Relaxed surfaces of CaMoO3 (Pnma)

Miller indices refer to the conventional cell with roughly a = 5.6 Å, b = 7.8 Å, c = 5.5 Å. A slab's termination, or an adsorbate's site, needn't be the most stable one. Unless it was free, the lattice is the bulk crystal's, which may come from another functional.

A (110) slab with H added as an adsorbate (Ca8HMo8O24, net moment 1 μB), relaxed in r2SCAN+U with the first 13 atoms held:
41
Lattice="5.4788 0 0 0 9.5822 0 0 0 24.4331" pbc="T T F"
O 3.413 8.693 5.985
O 0.489 2.573 6.08
Ca 5.348 0.124 6.598
O 0.861 7.728 6.747
Mo 2.548 8.229 7.435
Mo 0.076 3.305 7.609
O 4.322 4.623 8.029
O 1.649 0.147 8.269
O 4.794 1.743 8.348
Ca 0.031 6.663 8.588
O 4.258 8.608 8.613
O 2.37 6.743 8.681
Ca 2.76 1.842 9.285
O 1.428 3.765 8.848
Mo 0.047 0.257 9.735
Mo 2.971 5.004 9.742
O 4.483 6.125 10.593
Ca 3.03 7.988 10.696
O 3.491 3.359 10.923
O 3.878 0.534 10.98
O 1.135 1.588 10.973
O 0.775 8.343 11.012
Ca 0.256 3.69 11.238
O 1.748 5.551 11.326
Mo 2.814 1.864 12.218
Mo 0.235 6.674 12.161
Ca 0.04 0.277 12.673
O 4.164 7.906 13.058
O 5.086 4.92 13.152
Ca 2.806 4.987 13.309
O 2.126 0.318 13.548
O 1.635 3.066 13.485
O 4.436 2.011 13.603
O 1.601 6.975 13.932
Mo 2.812 8.321 14.313
Mo 5.335 3.551 14.522
Ca 2.757 1.877 15.302
O 3.749 3.961 15.395
O 3.25 9.038 15.847
O 0.621 2.291 16.025
H 0.428 2.598 16.915

A (110) slab with H added as an adsorbate (Ca8HMo8O24, net moment 1 μB), relaxed in r2SCAN+U with the first 13 atoms held:
41
Lattice="5.4788 0 0 0 9.5822 0 0 0 24.4331" pbc="T T F"
O 3.413 8.693 5.985
O 0.489 2.573 6.08
Ca 5.348 0.124 6.598
O 0.861 7.728 6.747
Mo 2.548 8.229 7.435
Mo 0.076 3.305 7.609
O 4.322 4.623 8.029
O 1.649 0.147 8.269
O 4.794 1.743 8.348
Ca 0.031 6.663 8.588
O 4.258 8.608 8.613
O 2.37 6.743 8.681
Ca 2.76 1.842 9.285
O 1.431 3.764 8.846
Mo 0.046 0.256 9.737
Mo 2.973 5.002 9.739
O 4.484 6.118 10.594
Ca 3.028 7.984 10.695
O 3.485 3.36 10.938
O 3.875 0.53 10.983
O 1.129 1.59 10.978
O 0.771 8.336 11.001
Ca 0.254 3.699 11.222
O 1.751 5.552 11.316
Mo 2.81 1.849 12.222
Mo 0.24 6.667 12.162
Ca 0.036 0.248 12.682
O 5.104 4.915 13.142
O 4.158 7.885 13.06
Ca 2.84 4.978 13.268
O 2.129 0.292 13.532
O 1.634 3.073 13.507
O 4.411 1.934 13.633
O 1.602 6.941 13.93
Mo 2.801 8.295 14.315
Mo 5.326 3.493 14.49
Ca 2.737 1.835 15.315
O 3.776 3.919 15.379
O 0.526 2.045 15.922
O 3.204 9.001 15.859
H 0.367 2.331 16.826

A (110) slab with H added as an adsorbate (Ca8HMo8O24, net moment 1 μB), relaxed in r2SCAN+U with the first 13 atoms held:
41
Lattice="5.4788 0 0 0 9.5822 0 0 0 24.4331" pbc="T T F"
O 3.413 8.693 5.985
O 0.489 2.573 6.08
Ca 5.348 0.124 6.598
O 0.861 7.728 6.747
Mo 2.548 8.229 7.435
Mo 0.076 3.305 7.609
O 4.322 4.623 8.029
O 1.649 0.147 8.269
O 4.794 1.743 8.348
Ca 0.031 6.663 8.588
O 4.258 8.608 8.613
O 2.37 6.743 8.681
Ca 2.76 1.842 9.285
O 1.426 3.767 8.854
Mo 0.032 0.269 9.739
Mo 2.98 4.999 9.736
O 4.518 6.076 10.578
Ca 3.009 7.955 10.708
O 3.522 3.346 10.914
O 3.857 0.513 11.008
O 1.122 1.597 10.983
O 0.756 8.366 11.006
Ca 0.306 3.739 11.23
O 1.787 5.644 11.306
Mo 0.213 6.703 12.132
Mo 2.78 1.889 12.233
Ca 0 0.241 12.675
O 4.025 7.728 13.048
O 5.162 4.998 13.229
O 1.588 3.199 13.325
Ca 2.858 5.182 13.319
O 4.433 2.047 13.642
O 1.973 0.494 13.701
O 1.499 7.132 13.947
Mo 2.998 8.649 14.431
Mo 5.34 3.534 14.481
H 0.887 7.014 14.685
O 3.665 4.103 15.173
Ca 2.66 2.159 15.353
O 3.615 9.383 15.884
O 0.714 3.128 15.957

A (110) slab with H added as an adsorbate (Ca8HMo8O24, net moment 1 μB), relaxed in r2SCAN+U with the first 13 atoms held:
41
Lattice="5.4788 0 0 0 9.5822 0 0 0 24.4331" pbc="T T F"
O 3.413 8.693 5.985
O 0.489 2.573 6.08
Ca 5.348 0.124 6.598
O 0.861 7.728 6.747
Mo 2.548 8.229 7.435
Mo 0.076 3.305 7.609
O 4.322 4.623 8.029
O 1.649 0.147 8.269
O 4.794 1.743 8.348
Ca 0.031 6.663 8.588
O 4.258 8.608 8.613
O 2.37 6.743 8.681
Ca 2.76 1.842 9.285
O 1.426 3.765 8.855
Mo 2.986 4.995 9.733
Mo 0.032 0.274 9.752
O 4.525 6.068 10.569
Ca 3.01 7.955 10.679
O 3.532 3.34 10.9
O 3.864 0.495 11.031
O 1.125 1.597 10.995
O 0.765 8.388 11.019
Ca 0.308 3.733 11.254
O 1.814 5.666 11.309
Mo 0.233 6.712 12.113
Mo 2.788 1.898 12.235
Ca 0.014 0.268 12.729
O 4.056 7.63 13.133
O 5.205 5.03 13.235
O 1.637 3.236 13.328
Ca 2.888 5.205 13.338
O 4.485 2.15 13.554
O 1.997 0.511 13.764
O 1.43 7.301 13.865
Mo 3.069 8.643 14.353
Mo 5.388 3.565 14.486
H 0.903 7.114 14.651
O 3.716 4.133 15.186
Ca 2.737 2.172 15.332
O 3.968 9.533 15.552
O 0.766 3.104 15.947

A (110) slab with H added as an adsorbate (Ca8HMo8O24, net moment 1 μB), relaxed in r2SCAN+U with the first 13 atoms held:
41
Lattice="5.4788 0 0 0 9.5822 0 0 0 24.4331" pbc="T T F"
O 3.413 8.693 5.985
O 0.489 2.573 6.08
Ca 5.348 0.124 6.598
O 0.861 7.728 6.747
Mo 2.548 8.229 7.435
Mo 0.076 3.305 7.609
O 4.322 4.623 8.029
O 1.649 0.147 8.269
O 4.794 1.743 8.348
Ca 0.031 6.663 8.588
O 4.258 8.608 8.613
O 2.37 6.743 8.681
Ca 2.76 1.842 9.285
O 1.427 3.779 8.85
Mo 0.038 0.261 9.728
Mo 2.98 5.007 9.762
O 4.517 6.102 10.606
Ca 3.021 7.965 10.699
O 3.521 3.344 10.911
O 3.86 0.52 10.976
O 1.116 1.611 10.957
O 0.772 8.356 11.011
Ca 0.291 3.75 11.236
O 1.785 5.608 11.363
Mo 2.78 1.873 12.204
Mo 0.234 6.709 12.18
Ca 0.007 0.29 12.638
O 4.146 7.933 13.091
O 5.064 4.979 13.227
O 1.583 3.1 13.372
Ca 2.73 5.058 13.466
O 2.037 0.385 13.578
O 4.372 1.981 13.669
O 1.559 7.098 13.945
Mo 2.8 8.419 14.329
Mo 5.232 3.512 14.443
Ca 2.563 2.029 15.314
O 3.576 3.973 15.355
O 3.213 9.154 15.861
O 0.677 3.028 16.147
H 0.17 3.31 16.913

A (110) slab with H added as an adsorbate (Ca8HMo8O24, net moment 1 μB), relaxed in r2SCAN+U with the first 13 atoms held:
41
Lattice="5.4788 0 0 0 9.5822 0 0 0 24.4331" pbc="T T F"
O 3.413 8.693 5.985
O 0.489 2.573 6.08
Ca 5.348 0.124 6.598
O 0.861 7.728 6.747
Mo 2.548 8.229 7.435
Mo 0.076 3.305 7.609
O 4.322 4.623 8.029
O 1.649 0.147 8.269
O 4.794 1.743 8.348
Ca 0.031 6.663 8.588
O 4.258 8.608 8.613
O 2.37 6.743 8.681
Ca 2.76 1.842 9.285
O 1.427 3.781 8.851
Mo 0.035 0.263 9.729
Mo 2.982 5.009 9.761
O 4.52 6.104 10.6
Ca 3.017 7.962 10.704
O 3.523 3.343 10.906
O 3.853 0.521 10.976
O 1.108 1.618 10.956
O 0.766 8.358 11.014
Ca 0.296 3.765 11.215
O 1.789 5.622 11.361
Mo 2.765 1.875 12.201
Mo 0.231 6.714 12.182
Ca 5.474 0.28 12.641
O 4.138 7.937 13.095
O 5.069 4.979 13.208
O 1.59 3.124 13.374
Ca 2.736 5.077 13.473
O 2.019 0.403 13.582
O 4.354 1.957 13.684
O 1.543 7.117 13.94
Mo 2.79 8.437 14.329
Mo 5.21 3.499 14.405
Ca 2.513 2.071 15.323
O 3.572 3.982 15.358
O 3.194 9.166 15.861
O 0.607 3.076 16.144
H 0.036 3.366 16.865

A (110) slab with H added as an adsorbate (Ca8HMo8O24, net moment 1 μB), relaxed in r2SCAN+U with the first 13 atoms held:
41
Lattice="5.4788 0 0 0 9.5822 0 0 0 24.4331" pbc="T T F"
O 3.413 8.693 5.985
O 0.489 2.573 6.08
Ca 5.348 0.124 6.598
O 0.861 7.728 6.747
Mo 2.548 8.229 7.435
Mo 0.076 3.305 7.609
O 4.322 4.623 8.029
O 1.649 0.147 8.269
O 4.794 1.743 8.348
Ca 0.031 6.663 8.588
O 4.258 8.608 8.613
O 2.37 6.743 8.681
Ca 2.76 1.842 9.285
O 1.425 3.761 8.849
Mo 0.037 0.26 9.744
Mo 2.978 5.002 9.723
O 4.495 6.065 10.602
Ca 3.024 7.954 10.745
O 3.513 3.36 10.919
O 3.859 0.538 11.001
O 1.122 1.611 10.979
O 0.755 8.347 11.013
Ca 0.277 3.757 11.127
O 1.747 5.579 11.271
Mo 2.78 1.876 12.209
Mo 0.241 6.698 12.192
Ca 5.436 0.176 12.707
O 4.086 7.799 12.991
Ca 2.857 5.204 13.203
O 5.144 4.931 13.275
O 1.595 3.177 13.353
O 2.001 0.479 13.594
O 4.393 2.044 13.706
O 1.595 6.995 13.826
Mo 5.458 3.469 14.415
Mo 2.784 8.471 14.362
O 3.614 3.996 15.342
Ca 2.654 1.867 15.389
O 0.739 3.049 15.939
O 3.155 9.198 15.951
H 3.712 4.592 16.088

A (110) slab with H added as an adsorbate (Ca8HMo8O24, net moment 1 μB), relaxed in r2SCAN+U with the first 13 atoms held:
41
Lattice="5.4788 0 0 0 9.5822 0 0 0 24.4331" pbc="T T F"
O 3.413 8.693 5.985
O 0.489 2.573 6.08
Ca 5.348 0.124 6.598
O 0.861 7.728 6.747
Mo 2.548 8.229 7.435
Mo 0.076 3.305 7.609
O 4.322 4.623 8.029
O 1.649 0.147 8.269
O 4.794 1.743 8.348
Ca 0.031 6.663 8.588
O 4.258 8.608 8.613
O 2.37 6.743 8.681
Ca 2.76 1.842 9.285
O 1.436 3.769 8.836
Mo 0.045 0.255 9.732
Mo 2.973 5.005 9.737
O 4.48 6.116 10.627
Ca 3.025 7.982 10.689
O 3.49 3.37 10.935
O 3.869 0.525 10.971
O 1.123 1.594 10.963
O 0.774 8.356 11.023
Ca 0.258 3.706 11.28
O 1.743 5.577 11.303
Mo 2.8 1.86 12.208
Mo 0.25 6.685 12.188
Ca 0.013 0.322 12.66
O 4.189 7.936 13.076
O 5.149 4.932 13.236
Ca 2.874 5.004 13.215
O 1.676 3.115 13.409
O 2.078 0.36 13.589
O 4.406 2.104 13.583
O 1.643 6.997 13.925
Mo 2.823 8.363 14.305
Mo 0.023 3.493 14.589
Ca 2.747 1.925 15.313
O 3.615 4.058 15.424
O 3.303 9.087 15.829
O 0.805 2.842 16.031
H 3.671 4.684 16.149

A (110) slab with H added as an adsorbate (Ca8HMo8O24, net moment 1 μB), relaxed in r2SCAN+U with the first 13 atoms held:
41
Lattice="5.4788 0 0 0 9.5822 0 0 0 24.4331" pbc="T T F"
O 3.413 8.693 5.985
O 0.489 2.573 6.08
Ca 5.348 0.124 6.598
O 0.861 7.728 6.747
Mo 2.548 8.229 7.435
Mo 0.076 3.305 7.609
O 4.322 4.623 8.029
O 1.649 0.147 8.269
O 4.794 1.743 8.348
Ca 0.031 6.663 8.588
O 4.258 8.608 8.613
O 2.37 6.743 8.681
Ca 2.76 1.842 9.285
O 1.437 3.768 8.834
Mo 0.049 0.256 9.738
Mo 2.973 5.005 9.732
O 4.484 6.118 10.613
Ca 3.029 7.981 10.69
O 3.487 3.362 10.917
O 3.874 0.532 10.982
O 1.129 1.593 10.98
O 0.779 8.358 11.031
Ca 0.243 3.705 11.273
O 1.756 5.561 11.312
Mo 2.824 1.87 12.207
Mo 0.251 6.663 12.187
Ca 0.026 0.318 12.67
O 4.19 7.923 13.067
O 5.14 4.9 13.179
Ca 2.906 4.997 13.218
O 1.701 3.096 13.474
O 2.106 0.356 13.588
O 4.423 2.154 13.568
O 1.648 6.979 13.927
Mo 2.828 8.344 14.3
Mo 0.104 3.474 14.623
Ca 2.794 1.874 15.337
O 3.739 4.011 15.47
O 3.334 9.061 15.821
O 0.901 2.791 16.079
H 3.775 4.588 16.237

A (110) slab with H added as an adsorbate (Ca8HMo8O24, net moment 1 μB), relaxed in r2SCAN+U with the first 13 atoms held:
41
Lattice="5.4788 0 0 0 9.5822 0 0 0 24.4331" pbc="T T F"
O 3.413 8.693 5.985
O 0.489 2.573 6.08
Ca 5.348 0.124 6.598
O 0.861 7.728 6.747
Mo 2.548 8.229 7.435
Mo 0.076 3.305 7.609
O 4.322 4.623 8.029
O 1.649 0.147 8.269
O 4.794 1.743 8.348
Ca 0.031 6.663 8.588
O 4.258 8.608 8.613
O 2.37 6.743 8.681
Ca 2.76 1.842 9.285
O 1.43 3.774 8.845
Mo 0.039 0.257 9.73
Mo 2.978 5.005 9.747
O 4.495 6.104 10.614
Ca 3.017 7.97 10.698
O 3.499 3.36 10.948
O 3.858 0.52 10.967
O 1.109 1.609 10.957
O 0.766 8.355 11.01
Ca 0.282 3.75 11.223
O 1.762 5.605 11.317
Mo 2.774 1.84 12.212
Mo 0.235 6.698 12.19
Ca 5.47 0.286 12.648
O 4.156 7.939 13.079
O 5.117 4.975 13.244
Ca 2.81 5.019 13.287
O 1.604 3.087 13.365
O 2.028 0.35 13.583
O 4.31 1.947 13.709
O 1.596 7.018 13.921
Mo 2.789 8.37 14.321
Mo 5.338 3.416 14.432
Ca 2.526 1.942 15.387
O 3.517 4.035 15.401
O 3.174 9.072 15.871
O 0.66 2.955 16.014
H 3.701 4.444 16.251
